Relaxed point defects in Hf4CO (P21/c)

Each is one defect in a periodic cell, named by the atoms that it adds and removes. Nearby atoms may have rearranged, and its site needn't be the most stable one. Unless it was free, the lattice is the bulk crystal's, which may come from another functional.

One interstitial He atom (C12HeHf48O12), relaxed in r2SCAN with the lattice free:
73
Lattice="0.0038 -10.4537 -0.0021 9.6068 5.2224 -5.6175 28.9811 -0.0112 -5.6434" pbc="T T T"
Hf 37.008 -1.374 -10.359
Hf 37.008 3.848 -10.345
Hf 32.131 -3.986 -9.364
Hf 32.147 1.241 -9.358
Hf 28.917 -3.859 -9.347
Hf 28.899 1.376 -9.342
O 33.787 -5.251 -8.463
O 27.339 -5.245 -8.449
C 24.112 -2.633 -8.437
C 30.553 -2.628 -8.411
O 27.329 -0.027 -8.436
C 30.561 2.587 -8.445
Hf 22.703 4.027 -7.617
Hf 25.796 -6.651 -7.544
Hf 32.217 -6.64 -7.545
Hf 28.998 -6.501 -7.537
Hf 25.759 -1.417 -7.539
Hf 32.211 -1.411 -7.544
Hf 22.529 -1.29 -7.527
Hf 28.957 -1.285 -7.512
He 21.043 3.408 -6.736
Hf 24.103 1.336 -6.572
Hf 14.417 -4.022 -6.529
Hf 20.884 -3.987 -6.548
Hf 27.342 -4.031 -6.547
Hf 17.639 -3.882 -6.539
Hf 24.11 -3.893 -6.546
Hf 20.873 1.11 -6.523
Hf 14.424 1.202 -6.528
Hf 27.332 1.193 -6.537
Hf 17.647 1.336 -6.543
O 25.765 -7.867 -5.65
O 19.376 -7.818 -5.668
C 22.478 -5.241 -5.651
C 9.616 -5.24 -5.607
C 16.06 -5.245 -5.631
O 12.838 -2.63 -5.623
O 19.297 -2.628 -5.623
O 25.761 -2.635 -5.64
C 16.083 -0.014 -5.636
C 22.55 -0.031 -5.633
O 12.846 2.595 -5.619
Hf 24.143 -6.475 -4.767
Hf 14.505 -1.372 -4.757
Hf 14.497 -6.602 -4.709
Hf 11.27 -6.462 -4.711
Hf 17.735 -6.467 -4.746
Hf 20.958 -1.373 -4.718
Hf 11.257 -1.245 -4.682
Hf 17.741 -1.222 -4.743
Hf 24.182 -1.244 -4.732
Hf 20.937 -6.543 -4.573
Hf 16.082 -9.21 -3.746
Hf 9.613 -3.982 -3.722
Hf 16.089 -3.999 -3.743
Hf 6.37 -3.843 -3.725
Hf 12.859 -3.847 -3.714
Hf 9.614 1.251 -3.734
Hf 6.384 1.369 -3.719
Hf 12.855 1.377 -3.729
C 14.554 -2.626 -2.871
C 8.039 -7.858 -2.821
O 11.274 -5.258 -2.825
C 7.999 -2.618 -2.834
O 4.811 -0.002 -2.808
O 11.263 -0.023 -2.767
Hf 9.54 -1.364 -1.98
Hf 9.691 -6.639 -1.915
Hf 6.466 -6.498 -1.909
Hf 6.429 -1.276 -1.894
Hf 1.587 -9.113 -0.911
Hf 1.589 -3.889 -0.904
C 0.013 -5.24 -0.003

One interstitial B atom (BC12Hf48O12), relaxed in r2SCAN with the lattice free:
73
Lattice="0.0018 -10.4588 -0.0044 9.6086 5.2254 -5.6281 28.9719 -0.0072 -5.6753" pbc="T T T"
Hf 36.994 -1.349 -10.398
Hf 36.965 3.883 -10.36
Hf 32.145 -3.987 -9.439
Hf 32.129 1.24 -9.42
Hf 28.895 1.38 -9.405
O 27.33 -5.26 -8.499
O 33.779 -5.244 -8.509
C 30.582 -2.643 -8.53
O 27.313 -0.006 -8.484
O 33.778 -0.015 -8.507
C 30.552 2.591 -8.503
Hf 32.215 -6.661 -7.613
Hf 25.75 -6.639 -7.593
Hf 28.976 -6.515 -7.59
Hf 25.726 -1.402 -7.59
Hf 32.218 -1.404 -7.61
Hf 22.504 -1.278 -7.573
Hf 29.002 -1.279 -7.585
Hf 22.516 3.957 -7.564
Hf 30.591 -3.913 -6.654
Hf 30.565 -9.139 -6.62
Hf 14.413 -4.031 -6.554
Hf 20.873 -4.014 -6.594
Hf 27.34 -4.008 -6.578
Hf 17.633 -3.892 -6.571
Hf 24.087 -3.881 -6.593
Hf 14.431 1.206 -6.552
Hf 20.873 1.209 -6.582
Hf 27.321 1.223 -6.591
Hf 17.64 1.349 -6.574
Hf 24.095 1.348 -6.59
C 28.953 -10.407 -5.695
O 25.745 -7.847 -5.684
C 28.997 -5.307 -5.695
C 16.069 -5.243 -5.658
C 22.518 -5.238 -5.685
O 12.842 -2.635 -5.659
O 19.288 -2.623 -5.67
O 25.747 -2.611 -5.673
B 28.974 -2.628 -5.693
C 22.515 -0.015 -5.69
O 12.838 2.588 -5.665
O 19.296 2.601 -5.668
C 16.07 -0.007 -5.648
Hf 14.5 -6.6 -4.75
Hf 20.953 -6.589 -4.772
Hf 11.246 -6.473 -4.765
Hf 24.174 -6.45 -4.789
Hf 20.945 -1.372 -4.765
Hf 17.712 -1.231 -4.757
Hf 24.154 -1.229 -4.787
Hf 17.714 -6.468 -4.749
Hf 14.49 -1.371 -4.749
Hf 11.263 -1.245 -4.748
Hf 16.083 -9.203 -3.77
Hf 19.303 -9.083 -3.79
Hf 9.61 -3.966 -3.753
Hf 16.069 -3.979 -3.775
Hf 9.582 1.257 -3.753
Hf 6.371 -3.82 -3.73
Hf 12.837 -3.842 -3.75
Hf 6.367 1.382 -3.728
Hf 12.858 1.38 -3.748
C 14.489 -7.853 -2.857
C 14.488 -2.624 -2.855
O 11.272 -0.017 -2.855
C 8.004 -7.839 -2.813
O 11.257 -5.221 -2.844
C 8.033 -2.614 -2.835
Hf 9.675 -6.624 -1.925
Hf 6.441 -6.494 -1.904
Hf 9.69 -1.402 -1.933
Hf 6.455 -1.262 -1.919

One interstitial Zn atom (C12Hf48O12Zn), relaxed in r2SCAN with the lattice free:
73
Lattice="0.0012 -10.4752 0.0029 -9.6457 5.237 5.6453 9.5078 -20.9467 -16.8807" pbc="T T T"
Hf 7.949 -27.538 -15.943
Hf 6.305 -24.773 -14.959
O 4.721 -26.171 -14.049
O 4.676 -20.953 -14.028
Hf 6.369 -16.957 -13.138
Hf 6.189 -22.316 -13.026
Hf 1.513 -24.823 -12.186
Hf 4.701 -24.973 -12.136
Hf 4.649 -19.736 -12.109
Hf 1.441 -19.568 -12.143
C -0.061 -26.161 -11.264
O 3.125 -23.56 -11.234
C 6.312 -20.959 -11.205
C -0.123 -20.947 -11.225
O 3.125 -18.322 -11.236
Hf 1.601 -16.909 -10.362
Hf 4.738 -22.297 -10.282
Hf 1.55 -22.147 -10.333
Hf 4.808 -17.077 -10.328
Hf 0.06 -14.329 -9.446
Hf -0.119 -19.687 -9.333
Hf 3.108 -19.531 -9.307
Hf 3.166 -14.315 -9.336
O 1.53 -20.949 -8.419
C -1.706 -18.314 -8.413
Zn -1.698 -15.704 -8.413
O 1.573 -15.692 -8.443
C -1.69 -13.094 -8.413
Hf 0.104 -17.209 -7.521
Hf 3.24 -16.952 -7.513
Hf -0.056 -11.872 -7.512
Hf 3.181 -11.734 -7.512
Hf -1.698 -19.582 -6.526
Hf 1.539 -14.502 -6.514
Hf 1.54 -9.271 -6.513
Hf -1.806 -14.233 -6.38
O -0.033 -13.084 -5.606
C -3.273 -10.461 -5.601
O -0.044 -7.862 -5.604
Hf -1.633 -16.912 -4.701
Hf 1.613 -11.826 -4.698
Hf -1.615 -11.664 -4.688
Hf 1.616 -6.596 -4.713
Hf -3.304 -14.453 -3.671
Hf -0.053 -14.312 -3.708
Hf -3.284 -9.197 -3.707
Hf -0.049 -9.062 -3.715
C -4.86 -13.085 -2.781
O -1.632 -10.443 -2.789
C -4.862 -7.847 -2.766
O -1.626 -5.255 -2.801
Hf -3.204 -11.862 -1.88
Hf 0.047 -11.72 -1.917
Hf -3.209 -6.636 -1.876
Hf 0.026 -6.501 -1.884
Hf -1.623 -9.261 -0.886
Hf -4.874 -9.102 -0.878
Hf -1.643 -4.034 -0.903
Hf -4.871 -3.873 -0.893
C -6.451 -10.468 0.029
O -3.214 -7.836 0.013
C -6.452 -5.231 0.027
O -3.225 -2.615 0.015
Hf -1.452 -1.465 0.789
Hf -4.798 -6.427 0.922
Hf -4.797 -1.196 0.923
Hf -6.497 -9.221 1.926
Hf -6.439 -3.964 1.921
Hf -3.362 1.511 1.931
C -8.043 -7.852 2.838
C -8.042 -2.614 2.82
Hf -6.365 -6.643 3.719
Hf -6.424 -1.383 3.745

One interstitial F atom (C12FHf48O12), relaxed in r2SCAN with the lattice free:
73
Lattice="0.004 -10.4666 0.0026 9.6305 5.2307 -5.6297 29.0438 -0.0105 -5.668" pbc="T T T"
Hf 37.079 -1.355 -10.395
Hf 32.218 -3.983 -9.386
Hf 32.215 1.248 -9.401
Hf 28.97 1.384 -9.397
O 27.405 -5.249 -8.474
C 30.627 -2.632 -8.476
O 27.393 -0.017 -8.478
O 33.851 -0.016 -8.492
C 24.176 2.604 -8.464
C 30.621 2.597 -8.494
Hf 32.282 -6.656 -7.587
Hf 25.814 -6.641 -7.563
Hf 29.048 -6.513 -7.567
Hf 25.81 -1.414 -7.571
Hf 32.273 -1.414 -7.577
Hf 29.046 -1.284 -7.572
Hf 22.58 3.962 -7.559
Hf 22.582 -1.293 -7.533
F 19.246 0.712 -7.411
Hf 30.655 -9.129 -6.612
Hf 20.927 -4.032 -6.561
Hf 27.398 -4.019 -6.573
Hf 17.683 -3.902 -6.562
Hf 24.161 -3.895 -6.569
Hf 30.623 -3.896 -6.595
Hf 14.404 1.19 -6.552
Hf 27.394 1.214 -6.58
Hf 24.201 1.334 -6.584
Hf 14.448 -4.029 -6.547
Hf 21.076 1.248 -6.493
Hf 17.482 1.43 -6.486
O 25.811 -7.855 -5.666
C 22.575 -5.248 -5.655
C 29.048 -5.249 -5.679
O 19.337 -2.657 -5.658
O 12.874 -2.634 -5.651
O 25.817 -2.632 -5.658
C 29.054 -0.003 -5.713
O 19.34 2.626 -5.704
C 16.095 -5.238 -5.647
C 16.033 -0.009 -5.59
C 22.627 -0.01 -5.634
O 12.872 2.598 -5.648
Hf 24.226 -6.477 -4.761
Hf 21.003 -1.371 -4.755
Hf 14.558 -6.631 -4.746
Hf 20.993 -6.598 -4.74
Hf 11.28 -6.474 -4.741
Hf 17.751 -6.459 -4.738
Hf 14.503 -1.385 -4.723
Hf 11.291 -1.23 -4.736
Hf 17.728 -1.241 -4.741
Hf 24.252 -1.238 -4.748
Hf 8.069 3.884 -4.711
Hf 9.633 -3.932 -3.862
Hf 19.345 -9.081 -3.781
Hf 16.103 -3.996 -3.756
Hf 9.63 1.256 -3.752
Hf 16.1 -9.225 -3.706
Hf 6.428 -3.841 -3.696
Hf 12.878 -3.833 -3.735
Hf 6.404 1.391 -3.729
Hf 12.849 1.399 -3.728
O 11.451 -5.266 -2.917
C 8.046 -7.873 -2.813
C 14.521 -7.869 -2.836
O 4.818 -5.251 -2.813
C 8.088 -2.58 -2.826
O 11.297 -0.003 -2.846
Hf 9.678 -6.669 -1.91
Hf 6.464 -6.503 -1.879
Hf 6.457 -1.252 -1.925
Hf 9.677 -1.326 -1.902

One interstitial Cl atom (C12ClHf48O12), relaxed in r2SCAN with the lattice free:
73
Lattice="-0.005 -10.471 -0.0027 -9.6439 5.2323 5.644 9.4944 -20.9418 -16.8855" pbc="T T T"
Hf 7.963 -22.266 -15.952
Hf 7.952 -27.51 -15.941
Hf 6.322 -24.777 -14.967
Hf 6.317 -19.547 -14.969
O 4.729 -26.173 -14.062
O 4.722 -20.939 -14.065
Hf 3.143 -27.553 -13.154
Hf 6.372 -22.211 -13.151
Hf 3.146 -22.34 -13.143
Hf 6.383 -16.97 -13.147
Hf 4.742 -24.943 -12.17
Hf 1.504 -24.832 -12.163
Hf 4.724 -19.692 -12.185
Hf 1.518 -19.589 -12.161
C -0.099 -26.167 -11.249
O 3.173 -23.555 -11.248
C -0.089 -20.931 -11.219
O 3.121 -18.309 -11.243
Hf 4.763 -22.275 -10.312
Hf 1.547 -22.183 -10.342
Hf 4.779 -17.026 -10.344
Hf 1.542 -16.93 -10.336
Hf 3.184 -19.546 -9.364
Hf -0.085 -14.434 -9.356
Hf -0.077 -19.662 -9.339
Hf 3.129 -14.336 -9.349
O 1.615 -20.94 -8.433
C -1.682 -18.321 -8.429
O 1.549 -15.708 -8.432
C -1.672 -13.084 -8.43
Hf -0.04 -17.101 -7.541
Hf 3.185 -16.986 -7.52
Hf -0.02 -11.86 -7.533
Hf 3.197 -11.78 -7.492
Hf -1.664 -19.608 -6.559
Hf -1.674 -14.354 -6.559
Hf 1.558 -14.486 -6.531
Hf 1.566 -9.237 -6.536
C -3.278 -15.708 -5.62
O -0.022 -13.07 -5.643
C -3.256 -10.461 -5.607
O 0.01 -7.874 -5.633
Hf -1.639 -17.025 -4.833
Hf 1.649 -11.803 -4.711
Hf -1.601 -11.679 -4.718
Hf 1.637 -6.584 -4.708
Hf -3.361 -14.322 -3.825
Hf 0.067 -14.222 -3.769
Hf -3.243 -9.181 -3.727
Hf 0.007 -9.08 -3.72
C -4.857 -12.989 -2.781
O -1.601 -10.457 -2.813
C -4.888 -7.944 -2.807
O -4.846 -5.228 -2.792
Cl -1.616 -5.232 -2.791
Hf -3.19 -11.835 -1.894
Hf 0.047 -11.723 -1.892
Hf -3.345 -6.684 -1.838
Hf 0.157 -6.581 -1.795
Hf -1.591 -9.236 -0.91
Hf -4.856 -9.149 -0.895
Hf -4.831 -3.892 -0.926
Hf -1.546 -3.89 -0.773
C -6.431 -10.484 0.013
O -3.181 -7.864 0.015
C -6.413 -5.234 -0.005
O -3.225 -2.597 0.023
Hf -4.782 -6.472 0.941
Hf -4.771 -1.218 0.93
Hf -6.427 -9.206 1.909
Hf -6.402 -3.973 1.896
C -7.99 -7.833 2.845
C -7.966 -2.638 2.8

One interstitial H atom (C12HHf48O12), relaxed in r2SCAN with the lattice free:
73
Lattice="0.0035 -10.4497 -0.0036 9.5965 5.2199 -5.6117 28.9488 -0.0112 -5.6391" pbc="T T T"
Hf 36.981 -1.379 -10.346
Hf 36.978 3.846 -10.345
Hf 32.107 -3.986 -9.369
Hf 28.892 -3.859 -9.352
Hf 32.103 1.233 -9.36
Hf 28.878 1.373 -9.347
O 33.759 -5.249 -8.461
O 33.755 -0.024 -8.456
O 27.31 -5.249 -8.446
C 30.53 -2.63 -8.444
O 27.307 -0.026 -8.442
C 30.53 2.589 -8.447
Hf 32.185 -6.641 -7.555
Hf 32.178 -1.417 -7.555
Hf 22.567 3.969 -7.555
Hf 25.749 -6.648 -7.547
Hf 28.965 -6.504 -7.539
Hf 25.734 -1.42 -7.544
Hf 22.509 -1.286 -7.529
Hf 28.953 -1.28 -7.53
H 21.019 3.244 -6.676
Hf 24.087 -3.894 -6.553
Hf 17.637 1.327 -6.551
Hf 24.099 1.325 -6.56
Hf 14.408 -4.025 -6.531
Hf 20.868 -3.991 -6.546
Hf 27.312 -4.03 -6.548
Hf 17.633 -3.889 -6.545
Hf 14.408 1.198 -6.527
Hf 20.876 1.202 -6.545
Hf 27.308 1.192 -6.543
O 25.744 -7.861 -5.65
C 28.963 -5.247 -5.653
O 19.223 -7.858 -5.605
C 16.054 -5.244 -5.638
C 22.492 -5.237 -5.645
O 12.832 -2.63 -5.627
O 19.278 -2.63 -5.63
O 25.734 -2.634 -5.644
C 16.062 -0.021 -5.633
C 22.512 -0.018 -5.647
O 12.833 2.592 -5.626
Hf 24.151 -6.465 -4.756
Hf 14.487 -6.602 -4.719
Hf 20.927 -6.58 -4.701
Hf 11.263 -6.458 -4.725
Hf 17.709 -6.454 -4.737
Hf 14.489 -1.376 -4.735
Hf 20.936 -1.37 -4.724
Hf 11.258 -1.236 -4.716
Hf 17.715 -1.231 -4.738
Hf 24.157 -1.237 -4.744
Hf 16.055 -9.219 -3.741
Hf 9.61 -3.986 -3.73
Hf 16.063 -3.994 -3.746
Hf 12.849 -3.857 -3.736
Hf 6.377 -3.84 -3.722
Hf 9.607 1.239 -3.731
Hf 6.38 1.378 -3.718
Hf 12.838 1.375 -3.728
C 8.037 -7.853 -2.824
C 14.491 -7.854 -2.831
O 11.268 -5.245 -2.823
C 8.026 -2.619 -2.823
C 14.507 -2.629 -2.847
O 11.258 -0.012 -2.802
Hf 9.686 -6.634 -1.924
Hf 6.46 -6.497 -1.912
Hf 9.654 -1.4 -1.936
Hf 6.448 -1.271 -1.91
Hf 1.586 -9.106 -0.919
Hf 1.589 -3.882 -0.919
C 0.009 -0.011 -0.003
